Relaxed structures from a DFT study of the Σ19 (532)[-111] symmetric tilt grain boundary in rock-salt TiN

They can include metastable forms and reference structures, such as a clean host or a free molecule. Learned potentials proposed many of the starting structures, and made any amorphous part.

One form of the boundary (70 N and 70 Ti atoms), relaxed in r2SCAN:
140
Lattice="7.3304 0 0 -2.4434 7.5312 0 0 0 25.0582" pbc="T T T"
N -0.014 5.788 0.02
Ti 3.661 5.781 0.022
N 0.005 2.812 0.35
Ti 3.657 2.825 0.335
Ti 1.201 7.383 0.695
N 4.88 7.371 0.696
N 4.887 4.403 1.028
Ti 1.204 4.402 1.056
Ti 1.185 1.448 1.396
N 4.883 1.421 1.381
Ti -1.214 5.999 1.694
N 2.433 5.975 1.735
N 2.439 3.01 2.078
Ti 6.068 3.017 2.082
N 2.431 0.037 2.408
Ti 3.659 7.524 2.463
Ti 3.688 4.576 2.744
N -0.006 4.588 2.757
N -0.033 1.634 3.096
Ti 3.675 1.611 3.08
Ti 1.248 6.124 3.51
N 4.87 6.177 3.467
N 4.854 3.202 3.791
Ti 1.198 3.218 3.854
Ti 1.19 0.256 4.119
N 4.873 0.213 4.157
N 2.502 4.794 4.425
Ti -1.2 4.855 4.388
Ti 6.158 1.77 4.747
N 2.406 1.831 4.833
N -0.096 6.406 5.208
Ti 3.502 6.473 5.355
N -0.123 3.375 5.461
Ti 3.489 3.382 5.471
Ti 3.531 0.351 5.667
N -0.022 0.473 5.707
Ti 0.958 2.322 6.876
N 2.296 3.836 6.941
Ti 5.927 3.898 6.938
Ti -1.339 6.932 7.032
N 2.348 6.886 7.009
N 4.748 2.356 7.253
Ti 1.298 5.3 7.77
N 4.856 5.348 7.763
N 0.065 0.771 8.182
Ti 3.669 0.816 8.229
N -0.022 3.695 8.375
Ti 3.604 3.729 8.443
N -0.022 6.703 8.735
Ti 3.678 6.707 8.676
Ti 6.143 2.079 9.047
N 2.458 2.129 9.164
N 2.408 5.133 9.432
Ti -1.225 5.143 9.477
Ti 1.259 0.558 9.805
N 4.898 0.551 9.804
Ti 1.213 3.481 10.083
N 4.891 3.522 10.149
Ti 1.201 6.503 10.467
N 4.887 6.515 10.476
N -0.001 1.942 10.823
Ti 3.691 1.967 10.89
Ti 3.637 4.935 11.14
N 0.007 4.915 11.166
N 2.456 0.363 11.532
Ti 6.107 0.362 11.478
N 2.448 3.334 11.858
Ti 6.101 3.348 11.869
Ti -1.22 6.307 12.208
N 2.455 6.306 12.202
N 4.901 1.743 12.55
Ti 1.226 1.75 12.552
Ti 1.23 4.706 12.864
N 4.882 4.719 12.879
Ti 3.685 0.148 13.224
N 0.007 0.16 13.225
N 0 3.128 13.557
Ti 3.683 3.129 13.586
N 0.004 6.11 13.91
Ti 3.702 6.083 13.926
Ti 6.101 1.532 14.223
N 2.453 1.556 14.265
Ti -1.181 4.514 14.611
N 2.448 4.521 14.607
N 2.456 7.494 14.937
Ti 1.228 0.007 14.992
N 4.893 2.943 15.286
Ti 1.199 2.955 15.273
Ti 1.212 5.921 15.609
N 4.92 5.897 15.625
N 0.017 1.355 15.996
Ti 3.639 1.407 16.039
N 0.033 4.329 16.32
Ti 3.689 4.314 16.383
Ti 3.696 7.275 16.648
N 0.013 7.319 16.686
Ti 6.087 2.676 16.917
N 2.385 2.738 16.954
Ti -1.271 5.761 17.277
N 2.481 5.7 17.362
N 4.983 1.126 17.738
Ti 1.385 1.058 17.884
Ti 1.398 4.149 18
N 5.01 4.156 17.99
N 4.909 7.058 18.236
Ti 1.356 7.18 18.196
Ti 3.929 5.209 19.405
N 2.539 0.645 19.538
Ti -1.04 3.633 19.467
N 2.591 3.695 19.47
Ti 6.226 0.6 19.561
N 0.139 5.175 19.782
N 0.03 2.183 20.292
Ti 3.589 2.231 20.299
N 4.822 6.76 20.711
Ti 1.218 6.716 20.758
N 4.909 3.836 20.904
Ti 1.283 3.802 20.972
Ti 1.209 0.824 21.205
N 4.909 0.828 21.264
Ti -1.256 5.452 21.576
N 2.429 5.402 21.693
N 2.479 2.398 21.961
Ti 6.112 2.389 22.006
N -0.011 6.98 22.333
Ti 3.628 6.973 22.334
Ti 3.673 4.05 22.612
N -0.004 4.009 22.678
N 0 1.017 23.005
Ti 3.686 1.028 22.996
Ti 1.195 5.564 23.419
N 4.888 5.589 23.352
Ti 1.25 2.597 23.669
N 4.88 2.617 23.695
Ti -1.22 7.169 24.007
N 2.431 7.168 24.061
Ti -1.214 4.183 24.398
N 2.439 4.197 24.387
N 2.432 1.226 24.731
Ti 6.106 1.224 24.737

One form of the boundary (70 N and 70 Ti atoms), relaxed in r2SCAN:
140
Lattice="7.3304 0 0 -2.4434 7.5312 0 0 0 24.9876" pbc="T T T"
N -0.026 6.857 0.008
Ti 3.64 6.853 0.001
N -0.016 3.883 0.34
Ti 3.617 3.892 0.337
N -0.026 0.9 0.689
Ti 3.637 0.914 0.665
N 4.854 5.481 1.036
Ti 1.177 5.491 1.091
Ti 1.162 2.501 1.402
N 4.865 2.49 1.355
Ti -1.21 7.068 1.705
N 2.397 7.047 1.755
Ti -1.261 4.093 2.021
N 2.401 4.101 2.071
Ti 6.085 1.035 2.431
N 2.409 1.089 2.414
N -0.033 5.666 2.796
Ti 3.664 5.653 2.808
N -0.024 2.696 3.045
Ti 3.607 2.696 3.032
N 4.859 7.235 3.446
Ti 1.211 7.218 3.562
Ti 1.203 4.28 3.85
N 4.811 4.309 3.797
Ti 1.085 1.306 4.194
N 4.826 1.275 4.159
Ti -1.249 5.916 4.409
Ti 6.03 2.898 4.521
N 2.452 5.864 4.46
N 2.402 2.901 4.575
N -0.191 7.508 5.365
N -0.189 1.533 5.732
Ti 3.473 1.59 5.708
N -0.306 4.416 5.734
Ti 3.406 4.483 5.73
Ti 3.333 7.43 5.739
Ti 6.063 2.846 6.948
N 2.437 2.878 6.903
N 2.484 5.844 7.038
Ti -1.246 5.779 7.073
N 4.845 1.228 7.304
Ti 1.104 1.295 7.265
Ti 1.252 4.255 7.648
N 4.856 4.282 7.678
N 4.933 7.197 8.01
Ti 1.335 7.187 8.071
N 0.038 2.652 8.419
Ti 3.662 2.673 8.43
N 0.024 5.638 8.673
Ti 3.728 5.628 8.675
Ti 6.17 0.999 9.049
N 2.466 1.055 9.064
Ti -1.198 4.063 9.448
N 2.452 4.063 9.413
N 2.456 7.013 9.743
Ti -1.148 7.02 9.769
Ti 1.232 2.435 10.066
N 4.919 2.453 10.122
Ti 1.219 5.441 10.4
N 4.912 5.439 10.442
N 0.03 0.866 10.788
Ti 3.687 0.887 10.825
N 0.039 3.839 11.14
Ti 3.674 3.856 11.148
N 0.03 6.823 11.474
Ti 3.683 6.819 11.464
N 2.474 2.259 11.827
Ti 6.121 2.263 11.827
Ti -1.186 5.244 12.159
N 2.468 5.238 12.151
Ti 1.247 0.678 12.494
N 4.913 0.674 12.502
Ti 1.27 3.64 12.831
N 4.903 3.648 12.833
Ti 1.249 6.617 13.159
N 4.913 6.631 13.182
N 0.033 2.05 13.529
Ti 3.71 2.04 13.585
N 0.021 5.041 13.849
Ti 3.725 5.03 13.896
N 2.489 0.485 14.248
Ti 6.097 0.463 14.199
Ti 6.148 3.438 14.515
N 2.486 3.43 14.564
N 2.477 6.442 14.907
Ti -1.198 6.497 14.925
Ti 1.223 1.878 15.302
N 4.92 1.865 15.29
Ti 1.28 4.835 15.526
N 4.911 4.835 15.539
N 0.028 0.297 15.939
Ti 3.675 0.313 16.056
N 0.076 3.222 16.291
Ti 3.684 3.252 16.343
Ti 3.802 6.225 16.688
N 0.061 6.257 16.653
Ti 6.136 1.615 16.903
N 2.435 1.667 16.954
Ti -1.143 4.633 17.015
N 2.485 4.63 17.068
N 5.077 0.023 17.859
Ti 1.554 0.101 18.233
Ti 1.481 3.048 18.224
N 5.193 3.116 18.228
Ti 1.413 5.941 18.202
N 5.076 5.998 18.226
Ti -1.176 4.685 19.442
N 2.45 4.654 19.397
N 2.403 1.687 19.532
Ti 6.133 1.752 19.567
Ti 3.783 6.236 19.759
N 0.042 6.304 19.797
Ti 3.634 3.276 20.141
N 0.031 3.25 20.172
N -0.046 0.334 20.504
Ti 3.551 0.344 20.565
Ti 1.225 4.858 20.923
N 4.849 4.879 20.913
Ti 1.159 1.903 21.169
N 4.863 1.893 21.167
Ti -1.283 6.533 21.543
N 2.421 6.477 21.558
N 2.435 3.469 21.907
Ti 6.085 3.468 21.941
N 2.43 0.518 22.236
Ti 6.035 0.511 22.263
N -0.033 5.078 22.616
Ti 3.655 5.096 22.56
N -0.025 2.092 22.936
Ti 3.668 2.09 22.894
Ti 1.2 6.644 23.319
N 4.857 6.666 23.282
Ti 1.213 3.675 23.641
N 4.848 3.692 23.633
Ti 1.204 0.712 23.958
N 4.857 0.708 23.967
Ti -1.235 5.268 24.321
N 2.413 5.272 24.321
N 2.419 2.293 24.645
Ti 6.073 2.287 24.653

One form of the boundary (70 N and 70 Ti atoms), relaxed in r2SCAN:
140
Lattice="7.3304 0 0 -2.4434 7.5312 0 0 0 25.254" pbc="T T T"
N -0.037 3.932 0.312
Ti 3.629 3.956 0.311
N -0.036 0.966 0.663
Ti 3.628 0.987 0.656
Ti 1.17 5.519 1.005
N 4.846 5.521 0.999
N 4.857 2.545 1.348
Ti 1.165 2.544 1.384
Ti -1.25 7.096 1.621
N 2.42 7.11 1.678
Ti -1.287 4.131 2.017
N 2.397 4.139 2.025
N 2.401 1.17 2.361
Ti 6.079 1.129 2.468
N -0.046 5.715 2.705
Ti 3.602 5.715 2.817
N -0.094 2.735 3.113
Ti 3.666 2.809 3.059
N 4.871 7.296 3.35
Ti 1.217 7.379 3.354
Ti 1.173 4.253 3.751
N 4.825 4.341 3.834
Ti 1.159 1.331 4.146
N 4.829 1.391 4.119
Ti -1.311 5.96 4.293
N 2.39 5.867 4.388
N 2.415 2.93 4.574
Ti 6.12 2.944 4.816
N 2.357 0.007 5.06
N -0.162 4.623 5.594
Ti 3.413 4.416 5.742
N -0.07 1.51 5.777
Ti 3.547 1.548 5.763
Ti 1.083 6.118 5.772
Ti 6.104 0.031 6.42
N 2.486 2.842 6.958
N 2.466 5.777 7.145
Ti -1.304 5.591 7.175
N 4.826 1.183 7.432
Ti 1.099 1.36 7.382
N 4.874 4.221 7.809
Ti 1.314 4.136 7.897
N 4.916 7.167 8.008
Ti 1.237 7.171 8.296
Ti 3.8 2.619 8.445
N 0.076 2.607 8.525
N -0.005 5.556 8.811
Ti 3.662 5.614 8.778
Ti 6.144 1.037 9.101
N 2.463 1.016 9.164
Ti -1.149 3.954 9.474
N 2.482 3.994 9.528
Ti -1.226 6.944 9.817
N 2.477 6.97 9.876
Ti 1.297 2.354 10.228
N 4.923 2.411 10.203
Ti 1.205 5.387 10.532
N 4.92 5.378 10.536
N 0.03 0.819 10.873
Ti 3.698 0.823 10.912
N 0.035 3.791 11.231
Ti 3.696 3.827 11.219
N 0.012 6.771 11.564
Ti 3.691 6.787 11.558
N 2.495 2.21 11.935
Ti 6.131 2.219 11.894
Ti -1.185 5.191 12.286
N 2.482 5.178 12.259
Ti 1.253 0.62 12.61
N 4.915 0.621 12.59
Ti 1.258 3.575 12.938
N 4.923 3.6 12.939
Ti 1.259 6.544 13.283
N 4.923 6.565 13.29
N 0.041 2.01 13.626
Ti 3.717 2.012 13.632
N 0.03 4.986 13.975
Ti 3.721 4.987 14.011
Ti 6.137 0.435 14.248
N 2.467 0.421 14.305
Ti 6.174 3.4 14.644
N 2.489 3.392 14.652
N 2.486 6.362 14.988
Ti -1.192 6.402 15.095
N 4.933 1.817 15.332
Ti 1.285 1.816 15.444
Ti 1.221 4.722 15.686
N 4.981 4.796 15.74
N 0.016 0.235 15.977
Ti 3.67 0.152 15.981
Ti 3.714 3.278 16.378
N 0.062 3.19 16.461
N 0.058 6.141 16.746
Ti 3.728 6.201 16.773
Ti 6.198 1.571 16.92
N 2.497 1.664 17.015
N 2.472 4.601 17.201
Ti -1.233 4.588 17.443
N 2.53 7.525 17.687
N 5.049 2.909 18.221
Ti 3.804 1.413 18.399
Ti 1.474 3.115 18.369
Ti 1.34 5.983 18.39
N 4.957 6.021 18.404
Ti -1.217 7.5 19.047
N 2.401 4.69 19.585
N 2.421 1.754 19.772
Ti 6.191 1.94 19.802
Ti 3.788 6.171 20.009
N 0.061 6.348 20.059
N 0.013 3.31 20.436
Ti 3.573 3.395 20.524
N -0.029 0.364 20.635
Ti 3.65 0.36 20.923
Ti 1.087 4.912 21.072
N 4.811 4.924 21.152
Ti 1.225 1.917 21.405
N 4.892 1.975 21.438
Ti -1.257 6.494 21.728
N 2.424 6.515 21.791
Ti 6.036 3.578 22.101
N 2.405 3.537 22.155
Ti 6.113 0.587 22.444
N 2.41 0.561 22.503
N -0.036 5.12 22.83
Ti 3.59 5.177 22.855
Ti 3.682 2.144 23.159
N -0.033 2.153 23.163
Ti 1.189 6.709 23.539
N 4.857 6.712 23.5
Ti 1.191 3.705 23.846
N 4.852 3.74 23.858
Ti 1.196 0.744 24.185
N 4.875 0.76 24.191
Ti -1.244 5.313 24.521
N 2.392 5.322 24.562
Ti 6.072 2.341 24.913
N 2.405 2.353 24.886
N -0.029 6.91 25.217
Ti 3.634 6.911 25.236

The cleaved cell (70 N and 70 Ti atoms, net moment 2.2 μB), relaxed in r2SCAN:
140
Lattice="7.3304 0 0 -2.4434 7.5312 0 0 0 38.0582" pbc="T T F"
Ti 5.958 3.856 6.508
Ti -1.311 6.903 6.804
N 4.789 2.404 6.952
N 4.855 5.298 7.212
N -0.038 0.623 7.602
Ti 3.606 0.971 7.699
N -0.134 3.692 7.921
Ti 3.726 3.773 8.113
N -0.017 6.779 8.211
Ti 3.753 6.582 8.398
Ti 6.2 1.973 8.525
N 2.47 2.183 8.622
Ti -1.167 5.15 8.974
N 2.446 5.112 8.965
N 4.859 0.543 9.235
Ti 1.231 0.625 9.33
Ti 1.176 3.551 9.473
N 4.869 3.544 9.668
Ti 1.2 6.484 9.84
N 4.88 6.5 10.006
N -0.01 1.969 10.295
Ti 3.659 1.944 10.412
N 0.028 4.918 10.657
Ti 3.636 4.928 10.771
N 2.453 0.358 11.003
Ti 6.079 0.38 10.979
Ti 6.098 3.343 11.33
N 2.44 3.337 11.35
Ti -1.232 6.335 11.678
N 2.436 6.315 11.695
Ti 1.208 1.772 12.005
N 4.894 1.75 12.05
Ti 1.23 4.715 12.348
N 4.904 4.721 12.398
Ti 3.679 0.143 12.708
N -0.001 0.169 12.719
N -0.009 3.135 13.044
Ti 3.68 3.126 13.087
N -0.004 6.116 13.395
Ti 3.701 6.088 13.428
Ti 6.096 1.528 13.724
N 2.442 1.559 13.753
Ti -1.192 4.526 14.09
N 2.435 4.524 14.094
N 2.445 7.502 14.426
Ti 1.229 0.012 14.489
N 4.89 2.944 14.783
Ti 1.201 2.961 14.772
Ti 1.21 5.931 15.103
N 4.921 5.904 15.124
N 0.014 1.362 15.484
Ti 3.636 1.41 15.536
N 0.027 4.332 15.803
Ti 3.689 4.319 15.873
Ti 3.69 7.275 16.135
N 0.01 7.323 16.173
N 2.381 2.743 16.446
Ti 6.084 2.681 16.412
Ti -1.269 5.763 16.773
N 2.481 5.703 16.857
N 4.978 1.127 17.229
Ti 1.377 1.06 17.363
Ti 1.391 4.156 17.485
N 5.003 4.162 17.482
N 4.899 7.062 17.728
Ti 1.343 7.18 17.687
Ti 3.917 5.224 18.89
Ti 6.22 0.612 19.046
N 2.53 0.658 19.027
Ti -1.051 3.645 18.96
N 2.581 3.705 18.961
N 0.13 5.19 19.263
N 0.019 2.196 19.781
Ti 3.584 2.243 19.783
N 4.813 6.773 20.202
Ti 1.209 6.731 20.25
N 4.899 3.849 20.396
Ti 1.275 3.818 20.464
Ti 1.202 0.835 20.691
N 4.9 0.839 20.752
Ti -1.269 5.466 21.064
N 2.425 5.416 21.177
N 2.469 2.413 21.45
Ti 6.1 2.399 21.5
N -0.021 6.993 21.821
Ti 3.618 6.986 21.825
Ti 3.667 4.064 22.097
N -0.013 4.024 22.164
N -0.006 1.028 22.491
Ti 3.674 1.044 22.492
N 4.877 5.604 22.844
Ti 1.189 5.577 22.896
Ti 1.234 2.615 23.161
N 4.873 2.633 23.188
Ti -1.223 7.182 23.49
N 2.422 7.185 23.547
Ti -1.212 4.202 23.871
N 2.434 4.211 23.878
N 2.426 1.241 24.217
Ti 6.11 1.241 24.219
N -0.027 5.803 24.572
Ti 3.647 5.8 24.586
N -0.004 2.821 24.895
Ti 3.65 2.834 24.891
Ti 1.201 7.391 25.233
N 4.874 7.383 25.247
Ti 1.187 4.412 25.584
N 4.867 4.415 25.592
Ti 1.187 1.44 25.924
N 4.872 1.435 25.938
Ti -1.239 6.007 26.271
N 2.452 5.985 26.265
N 2.447 3.025 26.597
Ti 6.067 3.045 26.614
Ti 6.1 0.041 27.001
N 2.426 0.053 26.966
N -0.03 4.609 27.305
Ti 3.684 4.598 27.35
N -0.038 1.637 27.637
Ti 3.648 1.643 27.67
Ti 1.245 6.167 27.932
N 4.869 6.192 28.044
Ti 1.214 3.189 28.27
N 4.866 3.243 28.36
Ti 1.228 0.202 28.712
N 4.883 0.235 28.699
Ti -1.159 4.81 28.99
N 2.467 4.78 29.055
Ti 6.116 1.885 29.294
N 2.416 1.824 29.38
N 0.008 6.365 29.687
Ti 3.683 6.6 29.841
N -0.028 3.438 30.046
Ti 3.532 3.362 30.078
Ti 3.652 0.277 30.258
N -0.035 0.555 30.352
Ti 1.364 5.003 30.681
Ti 1.1 2.15 30.87
N 2.288 6.604 31.226
N 2.303 3.517 31.55
